Relaxed structures from a DFT study of Si on Pt's site in Pt (Fm-3m)

They can include metastable forms and reference structures, such as a clean host or a free molecule. Learned potentials proposed many of the starting structures, and made any amorphous part.

A periodic cell (Pt107Si, net moment 19 μB), relaxed in r2SCAN:
108
Lattice="0 0 11.821 11.821 0 0 0 11.821 0" pbc="T T T"
Pt 0.022 0 0
Pt 3.918 0 0
Si 7.881 0 0
Pt 5.951 1.93 0
Pt 9.811 1.93 0
Pt 1.97 1.98 0
Pt 0 3.941 0
Pt 3.94 3.941 0
Pt 7.881 3.963 0
Pt 1.97 5.91 0
Pt 5.901 5.91 0
Pt 9.86 5.91 0
Pt 0 7.88 0
Pt 3.94 7.88 0
Pt 7.881 7.858 0
Pt 1.97 9.841 0
Pt 5.951 9.891 0
Pt 9.811 9.891 0
Pt 5.951 0 1.93
Pt 9.811 0 1.93
Pt 7.881 1.93 1.93
Pt 7.881 9.891 1.93
Pt 1.97 0 1.98
Pt 3.954 1.96 1.96
Pt 11.807 1.96 1.96
Pt 1.97 3.937 1.973
Pt 5.921 3.926 1.96
Pt 9.84 3.926 1.96
Pt 3.943 5.91 1.973
Pt 7.881 5.91 1.98
Pt 11.818 5.91 1.973
Pt 1.97 7.884 1.973
Pt 5.921 7.894 1.96
Pt 9.84 7.894 1.96
Pt 3.954 9.861 1.96
Pt 11.807 9.861 1.96
Pt 0 0 3.941
Pt 3.94 0 3.941
Pt 1.97 1.973 3.937
Pt 5.921 1.96 3.926
Pt 9.84 1.96 3.926
Pt 3.949 3.932 3.932
Pt 7.881 3.941 3.941
Pt 11.813 3.932 3.932
Pt 1.97 5.91 3.94
Pt 5.908 5.91 3.937
Pt 9.853 5.91 3.937
Pt 3.949 7.889 3.932
Pt 7.881 7.88 3.941
Pt 11.813 7.889 3.932
Pt 1.97 9.848 3.937
Pt 5.921 9.861 3.926
Pt 9.84 9.861 3.926
Pt 7.881 0 3.963
Pt 1.97 0 5.91
Pt 5.901 0 5.91
Pt 9.86 0 5.91
Pt 3.943 1.973 5.91
Pt 7.881 1.98 5.91
Pt 11.818 1.973 5.91
Pt 1.97 3.94 5.91
Pt 5.908 3.937 5.91
Pt 9.853 3.937 5.91
Pt 0 5.91 5.91
Pt 3.941 5.91 5.91
Pt 7.881 5.91 5.91
Pt 1.97 7.881 5.91
Pt 5.908 7.884 5.91
Pt 9.853 7.884 5.91
Pt 3.943 9.848 5.91
Pt 7.881 9.841 5.91
Pt 11.818 9.848 5.91
Pt 0 0 7.88
Pt 3.94 0 7.88
Pt 7.881 0 7.858
Pt 1.97 1.973 7.884
Pt 5.921 1.96 7.894
Pt 9.84 1.96 7.894
Pt 3.949 3.932 7.889
Pt 7.881 3.941 7.88
Pt 11.813 3.932 7.889
Pt 1.97 5.91 7.881
Pt 5.908 5.91 7.884
Pt 9.853 5.91 7.884
Pt 3.949 7.889 7.889
Pt 7.881 7.88 7.88
Pt 11.813 7.889 7.889
Pt 1.97 9.848 7.884
Pt 5.921 9.861 7.894
Pt 9.84 9.861 7.894
Pt 1.97 0 9.841
Pt 1.97 3.937 9.848
Pt 3.943 5.91 9.848
Pt 7.881 5.91 9.841
Pt 11.818 5.91 9.848
Pt 1.97 7.884 9.848
Pt 5.951 0 9.891
Pt 9.811 0 9.891
Pt 7.881 1.93 9.891
Pt 3.954 1.96 9.861
Pt 11.807 1.96 9.861
Pt 5.921 3.926 9.861
Pt 9.84 3.926 9.861
Pt 5.921 7.894 9.861
Pt 9.84 7.894 9.861
Pt 3.954 9.861 9.861
Pt 7.881 9.891 9.891
Pt 11.807 9.861 9.861
